Relaxed structures from a DFT study of these cases:
- H2 adsorbed on β-Si3N4(0001) with 6.0 OH and 6.0 NH per nm², carrying the product of Ru(dmbd)(CO)3 → Ru(dmbd)(CO)2* + CO
- the reaction Ru(dmbd)(CO)2* + H2 → Ru(dmbd)(CO)2(H2) (which leaves the surface) on β-Si3N4(0001) with 6.0 OH and 6.0 NH per nm², carrying the product of Ru(dmbd)(CO)3 → Ru(dmbd)(CO)2* + CO
- the reaction Ru(dmbd)(CO)2* + H2 → RuH(CO)2(dmbd·H)* on β-Si3N4(0001) with 6.0 OH and 6.0 NH per nm², carrying the product of Ru(dmbd)(CO)3 → Ru(dmbd)(CO)2* + CO
- the reaction Ru(dmbd)(CO)2* + H2 → Ru(dmbd)(CO)(H2)* + CO on β-Si3N4(0001) with 6.0 OH and 6.0 NH per nm², carrying the product of Ru(dmbd)(CO)3 → Ru(dmbd)(CO)2* + CO

They can include metastable forms and reference structures, such as a clean host or a free molecule. Learned potentials proposed many of the starting structures, and made any amorphous part.

A slab (C8H48N60O11RuSi45), relaxed in r2SCAN+rVV10 with the first 60 atoms held:
173
Lattice="13.1581 0 0 -6.5791 11.3953 0 0 0 27.5" pbc="T T F"
H 10.907 0.976 6
H 6.859 1.361 6
H 1.971 1.461 6
H 4.328 4.775 6
H 0.28 5.159 6
H 8.55 5.26 6
H -2.251 8.573 6
H 6.859 8.958 6
H 1.971 9.058 6
H 4.546 1.866 6.36
H -0.657 2.727 6.36
H 9.269 3.005 6.359
H -2.033 5.664 6.36
H 5.922 6.525 6.36
H 2.689 6.803 6.359
H 4.546 9.463 6.36
H -0.657 10.323 6.36
H -3.89 10.602 6.359
N 8.772 0 7.197
Si 10.487 0.212 7.197
Si 7.731 1.379 7.197
Si 1.52 2.207 7.197
N -0.203 2.392 7.197
N 4.609 2.426 7.197
N 8.752 2.779 7.197
N 2.193 3.798 7.197
Si 3.908 4.011 7.197
Si 1.152 5.177 7.197
Si 8.099 6.006 7.197
N -1.97 6.225 7.197
N 6.376 6.191 7.197
N 2.173 6.577 7.197
N -4.386 7.597 7.197
Si -2.672 7.809 7.197
Si 7.731 8.975 7.197
Si 1.52 9.804 7.197
N -0.203 9.989 7.197
N 4.609 10.023 7.197
N -4.406 10.375 7.197
N 4.386 0 8.649
N 10.985 1.02 8.649
N 1.97 1.372 8.649
N 6.783 1.406 8.649
Si 5.059 1.591 8.649
Si -1.152 2.42 8.649
Si 9.251 3.586 8.649
N -2.193 3.799 8.649
N 4.406 4.818 8.649
N 0.203 5.205 8.649
N 8.549 5.171 8.649
Si -1.52 5.389 8.649
Si 5.427 6.218 8.649
Si 2.672 7.384 8.649
N 4.386 7.597 8.649
N -2.173 8.617 8.649
N 1.97 8.969 8.649
N 6.782 9.003 8.649
Si 5.059 9.188 8.649
Si -1.152 10.017 8.649
Si -3.908 11.183 8.649
N 8.772 0 10.119
Si 10.492 0.195 10.095
Si 7.74 1.391 10.099
Si 1.504 2.205 10.098
N -0.22 2.392 10.099
N 4.613 2.411 10.104
N 8.766 2.791 10.097
N 2.189 3.793 10.124
Si 3.908 3.999 10.098
Si 1.16 5.187 10.097
Si 8.089 6.011 10.095
N -1.958 6.212 10.1
N 6.36 6.19 10.099
N 2.18 6.589 10.097
N -4.386 7.602 10.114
Si -2.666 7.799 10.099
Si 7.738 8.988 10.099
Si 1.505 9.806 10.099
N -0.221 9.996 10.101
N 4.612 10.002 10.1
N -4.389 10.387 10.1
N 10.998 0.99 11.545
N 4.384 4.806 11.549
N 0.22 5.214 11.55
N 8.565 5.19 11.533
N 1.943 8.973 11.549
N 6.796 9.032 11.549
N 1.939 1.366 11.555
N 6.801 1.431 11.551
Si 5.083 1.596 11.573
Si -1.168 2.402 11.558
Si 9.25 3.61 11.555
Si -1.5 5.385 11.561
Si 5.418 6.2 11.565
Si 2.661 7.401 11.561
N -2.164 8.598 11.551
Si 5.075 9.176 11.565
Si -1.159 10.005 11.57
Si -3.904 11.192 11.562
N 4.39 0.007 11.67
N -2.187 3.797 11.658
N 4.38 7.591 11.657
N 6.447 6.19 12.913
Si 10.463 0.221 13.009
Si 7.738 1.368 13.015
Si 1.525 2.208 13.011
N -0.175 2.419 12.971
N 4.573 2.465 12.98
N 8.765 2.739 12.956
Si 3.886 4.036 13.013
Si 1.147 5.149 13.017
Si 8.125 6.017 13.002
N -1.996 6.242 12.974
N 2.165 6.525 12.963
Si -2.68 7.818 13.017
Si 7.72 8.938 13.02
Si 1.533 9.814 13.017
N -0.164 10.008 12.969
N 4.565 10.038 12.973
N -4.399 10.329 12.978
N 8.77 0.001 13.138
N -4.375 7.598 13.129
N 2.184 3.778 13.174
H 9.526 2.662 13.629
H -0.474 3.15 13.616
H -2.483 5.625 13.625
H 2.929 6.456 13.635
H 4.084 9.417 13.625
H -3.617 10.203 13.626
H 4.196 1.834 13.689
H -0.495 10.655 13.684
H 5.968 6.381 13.784
H 1.861 0.312 14.018
H 11.829 1.428 14.207
O 4.353 5.022 14.229
H -0.571 5.74 14.23
H 5.987 9.543 14.187
O 10.917 1.107 14.303
O 1.972 1.263 14.293
O 6.789 1.36 14.336
H 6.086 2.023 14.305
H 8.425 4.258 14.267
O 0.163 5.108 14.323
O 8.651 5.199 14.315
H 1.856 8.05 14.285
O -2.282 8.666 14.347
O 2.074 8.993 14.322
O 6.753 8.959 14.328
H -1.367 8.963 14.425
H 4.354 4.689 15.137
H 12.751 0.128 15.861
O -1.074 10.665 16.041
C -1.987 11.371 15.978
H 1.948 6.089 16.138
H -5.202 10.08 16.082
Ru 3.104 1.06 16.337
H -0.259 1.824 16.362
C 3.982 2.686 16.427
H 2.485 6.531 16.403
O 4.563 3.673 16.65
C -0.182 0.788 16.696
C -4.723 10.684 16.845
C 1.161 0.461 17.273
H 12.196 0.633 17.448
H -4.119 10.117 17.543
H 0.556 3.102 17.908
C 1.852 1.375 18.111
C 3.211 0.978 18.441
C 1.247 2.649 18.618
H 2.026 3.376 18.85
H -3.178 11.364 18.793
H 3.811 1.72 18.957
H 0.693 2.458 19.543

A slab (C8H46N60O11RuSi45), relaxed in r2SCAN+rVV10 with the first 60 atoms held:
171
Lattice="13.1581 0 0 -6.5791 11.3953 0 0 0 27.5" pbc="T T F"
H 10.907 0.976 6
H 6.859 1.361 6
H 1.971 1.461 6
H 4.328 4.775 6
H 0.28 5.159 6
H 8.55 5.26 6
H -2.251 8.573 6
H 6.859 8.958 6
H 1.971 9.058 6
H 4.546 1.866 6.36
H -0.657 2.727 6.36
H 9.269 3.005 6.359
H -2.033 5.664 6.36
H 5.922 6.525 6.36
H 2.689 6.803 6.359
H 4.546 9.463 6.36
H -0.657 10.323 6.36
H -3.89 10.602 6.359
N 8.772 0 7.197
Si 10.487 0.212 7.197
Si 7.731 1.379 7.197
Si 1.52 2.207 7.197
N -0.203 2.392 7.197
N 4.609 2.426 7.197
N 8.752 2.779 7.197
N 2.193 3.798 7.197
Si 3.908 4.011 7.197
Si 1.152 5.177 7.197
Si 8.099 6.006 7.197
N -1.97 6.225 7.197
N 6.376 6.191 7.197
N 2.173 6.577 7.197
N -4.386 7.597 7.197
Si -2.672 7.809 7.197
Si 7.731 8.975 7.197
Si 1.52 9.804 7.197
N -0.203 9.989 7.197
N 4.609 10.023 7.197
N -4.406 10.375 7.197
N 4.386 0 8.649
N 10.985 1.02 8.649
N 1.97 1.372 8.649
N 6.783 1.406 8.649
Si 5.059 1.591 8.649
Si -1.152 2.42 8.649
Si 9.251 3.586 8.649
N -2.193 3.799 8.649
N 4.406 4.818 8.649
N 0.203 5.205 8.649
N 8.549 5.171 8.649
Si -1.52 5.389 8.649
Si 5.427 6.218 8.649
Si 2.672 7.384 8.649
N 4.386 7.597 8.649
N -2.173 8.617 8.649
N 1.97 8.969 8.649
N 6.782 9.003 8.649
Si 5.059 9.188 8.649
Si -1.152 10.017 8.649
Si -3.908 11.183 8.649
Si 10.493 0.197 10.095
Si 7.741 1.387 10.099
Si 1.505 2.208 10.097
N -0.22 2.398 10.099
N 4.617 2.41 10.102
N 8.766 2.79 10.1
N 2.19 3.796 10.12
Si 3.911 3.997 10.095
Si 1.16 5.189 10.098
Si 8.083 6.009 10.097
N -1.966 6.209 10.1
N 6.357 6.195 10.1
N 2.183 6.59 10.098
N -4.388 7.598 10.116
Si -2.668 7.799 10.099
Si 7.74 8.99 10.099
Si 1.504 9.806 10.097
N -0.222 9.993 10.102
N 4.614 10.005 10.099
N -4.389 10.389 10.103
N 2.195 11.394 10.113
N 11.002 0.993 11.543
N 4.391 4.809 11.537
N 0.216 5.224 11.549
N 8.526 5.176 11.545
N 1.945 8.974 11.545
N 6.799 9.034 11.55
N 1.943 1.374 11.552
N 6.806 1.417 11.552
Si 5.089 1.599 11.573
Si -1.165 2.406 11.559
Si 9.24 3.604 11.564
Si -1.504 5.386 11.562
Si 5.41 6.202 11.563
Si 2.663 7.404 11.562
N -2.17 8.599 11.551
Si 5.078 9.183 11.563
Si -1.16 10.005 11.572
Si -3.902 11.202 11.566
N 4.393 0.008 11.671
N 10.964 3.797 11.665
N 4.384 7.598 11.663
Si 10.471 0.218 13.006
Si 7.737 1.354 13.017
Si 1.544 2.229 13.004
N -0.164 2.421 12.968
N 4.592 2.491 12.95
N 8.752 2.738 12.974
Si 3.885 4.038 13.008
Si 1.144 5.165 13.017
Si 8.111 6.019 13.009
N -2.009 6.243 12.97
N 6.411 6.203 12.96
N 2.166 6.538 12.968
Si -2.692 7.817 13.012
Si 7.728 8.959 13.018
Si 1.536 9.812 13.014
N -0.162 10.001 12.97
N 4.574 10.039 12.973
N -4.401 10.345 12.985
N 8.766 7.6 13.121
N 2.201 11.389 13.118
N 2.184 3.804 13.154
H 9.524 2.645 13.634
H -0.464 3.149 13.618
H -2.487 5.626 13.628
H 2.937 6.446 13.631
H 4.091 9.421 13.625
H -3.625 10.228 13.641
H 4.378 1.889 13.744
H 6.082 6.873 13.653
H -0.506 10.625 13.698
H 1.884 0.378 14.11
H 11.841 1.442 14.174
H -0.57 5.75 14.244
H 6.007 9.549 14.224
O 10.937 1.103 14.298
O 2.021 1.334 14.308
H 8.453 4.254 14.258
O 4.264 4.957 14.303
O 0.164 5.118 14.325
O 8.649 5.202 14.317
H 1.872 8.048 14.267
O -2.316 8.661 14.348
O 6.749 8.928 14.322
O 2.081 8.994 14.318
O 6.815 1.274 14.354
H 5.207 5.135 14.403
H -1.403 8.937 14.484
H 6.394 2.079 14.673
H -0.535 1.323 16.145
C -2.114 11.297 16.077
C 4.574 2.563 16.168
H 0.23 2.933 16.161
O 5.513 3.244 16.227
O -1.27 10.509 16.158
Ru 3.229 1.287 16.329
H -5.686 10.899 16.418
C 0.004 2.044 16.756
C 1.552 0.044 17.091
C 1.232 1.415 17.348
H 1.431 4.173 17.541
H -0.671 2.358 17.557
H -4.591 10.821 17.866
C 2.19 2.203 18.031
C 1.992 3.659 18.322
C 3.402 1.494 18.414
H 2.953 4.16 18.44
H 4.205 2.107 18.811
H 3.319 0.535 18.919
H 1.441 3.782 19.261

A slab (C8H46N60O11RuSi45), relaxed in r2SCAN+rVV10 with the first 60 atoms held:
171
Lattice="13.1581 0 0 -6.5791 11.3953 0 0 0 27.5" pbc="T T F"
H 10.907 0.976 6
H 6.859 1.361 6
H 1.971 1.461 6
H 4.328 4.775 6
H 0.28 5.159 6
H 8.55 5.26 6
H -2.251 8.573 6
H 6.859 8.958 6
H 1.971 9.058 6
H 4.546 1.866 6.36
H -0.657 2.727 6.36
H 9.268 3.005 6.359
H -2.033 5.664 6.36
H 5.922 6.525 6.36
H 2.69 6.803 6.359
H 4.546 9.463 6.36
H -0.657 10.323 6.36
H -3.89 10.602 6.359
N 8.772 0 7.197
Si 10.487 0.212 7.197
Si 7.731 1.378 7.197
Si 1.52 2.207 7.197
N -0.203 2.392 7.197
N 4.609 2.426 7.197
N 8.752 2.779 7.197
N 2.193 3.798 7.197
Si 3.908 4.011 7.197
Si 1.152 5.177 7.197
Si 8.099 6.006 7.197
N -1.97 6.225 7.197
N 6.376 6.19 7.197
N 2.173 6.577 7.197
N -4.386 7.597 7.197
Si -2.672 7.809 7.197
Si 7.731 8.975 7.197
Si 1.52 9.804 7.197
N -0.203 9.989 7.197
N 4.609 10.023 7.197
N -4.406 10.375 7.197
N 4.386 0 8.649
N 10.985 1.02 8.649
N 1.97 1.372 8.649
N 6.782 1.406 8.649
Si 5.059 1.591 8.649
Si -1.152 2.42 8.649
Si 9.251 3.586 8.649
N -2.193 3.798 8.649
N 4.406 4.818 8.649
N 0.203 5.205 8.649
N 8.549 5.171 8.649
Si -1.52 5.39 8.649
Si 5.427 6.218 8.649
Si 2.672 7.384 8.649
N 4.386 7.597 8.649
N -2.173 8.617 8.649
N 1.97 8.969 8.649
N 6.782 9.003 8.649
Si 5.059 9.188 8.649
Si -1.152 10.017 8.649
Si -3.908 11.183 8.649
Si 10.493 0.197 10.095
Si 7.741 1.387 10.099
Si 1.505 2.208 10.097
N -0.22 2.399 10.099
N 4.617 2.411 10.102
N 8.765 2.79 10.101
N 2.19 3.796 10.121
Si 3.911 3.997 10.095
Si 1.16 5.189 10.098
Si 8.082 6.009 10.097
N -1.967 6.209 10.1
N 6.357 6.195 10.1
N 2.183 6.589 10.099
N -4.388 7.598 10.116
Si -2.668 7.799 10.099
Si 7.74 8.99 10.099
Si 1.504 9.806 10.097
N -0.222 9.994 10.102
N 4.614 10.005 10.1
N -4.389 10.39 10.104
N 2.195 11.394 10.112
N 11.002 0.994 11.543
N 4.391 4.809 11.538
N 0.216 5.224 11.549
N 8.525 5.176 11.546
N 1.945 8.973 11.545
N 1.942 1.374 11.552
N 6.806 1.416 11.552
Si 5.088 1.599 11.573
Si -1.165 2.406 11.559
Si 9.239 3.604 11.565
Si -1.505 5.386 11.562
Si 5.41 6.202 11.564
Si 2.663 7.404 11.562
N -2.169 8.598 11.551
N 6.8 9.034 11.55
Si 5.079 9.183 11.564
Si -1.16 10.005 11.572
Si -3.902 11.202 11.566
N 4.393 0.007 11.669
N 10.962 3.797 11.666
N 4.384 7.598 11.663
N 4.587 2.488 12.948
Si 10.472 0.218 13.006
Si 7.736 1.353 13.018
Si 1.543 2.23 13.005
N -0.164 2.422 12.968
N 8.749 2.74 12.978
Si 3.884 4.036 13.008
Si 1.144 5.167 13.017
Si 8.112 6.021 13.009
N -2.009 6.244 12.971
N 6.413 6.209 12.96
N 2.167 6.539 12.968
Si -2.691 7.818 13.013
Si 7.729 8.961 13.019
Si 1.537 9.813 13.014
N -0.162 10.004 12.97
N 4.575 10.039 12.973
N -4.401 10.346 12.986
N 8.767 7.601 13.123
N 2.203 11.389 13.115
N 2.183 3.805 13.155
H 9.524 2.642 13.634
H -0.465 3.148 13.619
H -2.487 5.627 13.628
H 2.939 6.444 13.629
H 4.092 9.421 13.626
H -3.624 10.23 13.641
H 6.082 6.878 13.653
H -0.505 10.632 13.695
H 4.399 1.891 13.752
H 1.883 0.379 14.112
H 11.843 1.44 14.172
H -0.571 5.753 14.242
H 6.009 9.551 14.227
O 10.938 1.102 14.297
O 2.017 1.335 14.31
O 6.807 1.262 14.349
H 8.457 4.253 14.25
O 4.266 4.955 14.303
O 0.164 5.122 14.325
O 8.649 5.202 14.316
H 1.874 8.048 14.263
O -2.311 8.664 14.347
O 6.75 8.929 14.323
O 2.08 8.994 14.318
H 5.209 5.133 14.401
H -1.398 8.941 14.475
H 6.438 2.067 14.728
C 4.578 2.557 16.144
H 0.239 3.031 16.133
C -2.162 11.303 16.111
H -0.566 1.441 16.157
O 5.54 3.209 16.179
O -1.325 10.511 16.212
Ru 3.204 1.319 16.336
H -5.751 10.991 16.458
C -0.005 2.161 16.748
C 1.498 0.133 17.123
C 1.209 1.517 17.35
H -0.669 2.511 17.545
H 1.48 4.272 17.476
H -4.664 10.916 17.913
C 2.187 2.296 18.017
C 2.025 3.764 18.271
C 3.379 1.566 18.417
H 2.999 4.243 18.378
H 4.197 2.166 18.804
H 3.271 0.62 18.941
H 1.478 3.925 19.206

A molecule (C8H12O2Ru), relaxed in r2SCAN+rVV10:
23
C8H12O2Ru
Ru 0.256 -0.576 -1.095
C 1.314 -0.9 0.742
C 0.465 0.257 0.925
C 1.035 1.588 1.312
C -0.921 0.038 0.683
C -1.931 1.146 0.741
C -1.309 -1.286 0.295
H 2.383 -0.717 0.773
H 1.029 -1.848 1.185
H 2.078 1.658 1.005
H 0.493 2.427 0.879
H 1.007 1.699 2.401
H -1.532 2.106 0.42
H -2.287 1.26 1.77
H -2.797 0.905 0.125
H -2.332 -1.409 -0.042
H -0.912 -2.146 0.819
C 1.691 0.363 -1.889
O 2.588 0.932 -2.329
C 0.606 -2.257 -1.924
O 0.846 -3.294 -2.348
H -0.946 -0.371 -2.381
H -0.823 0.426 -2.067
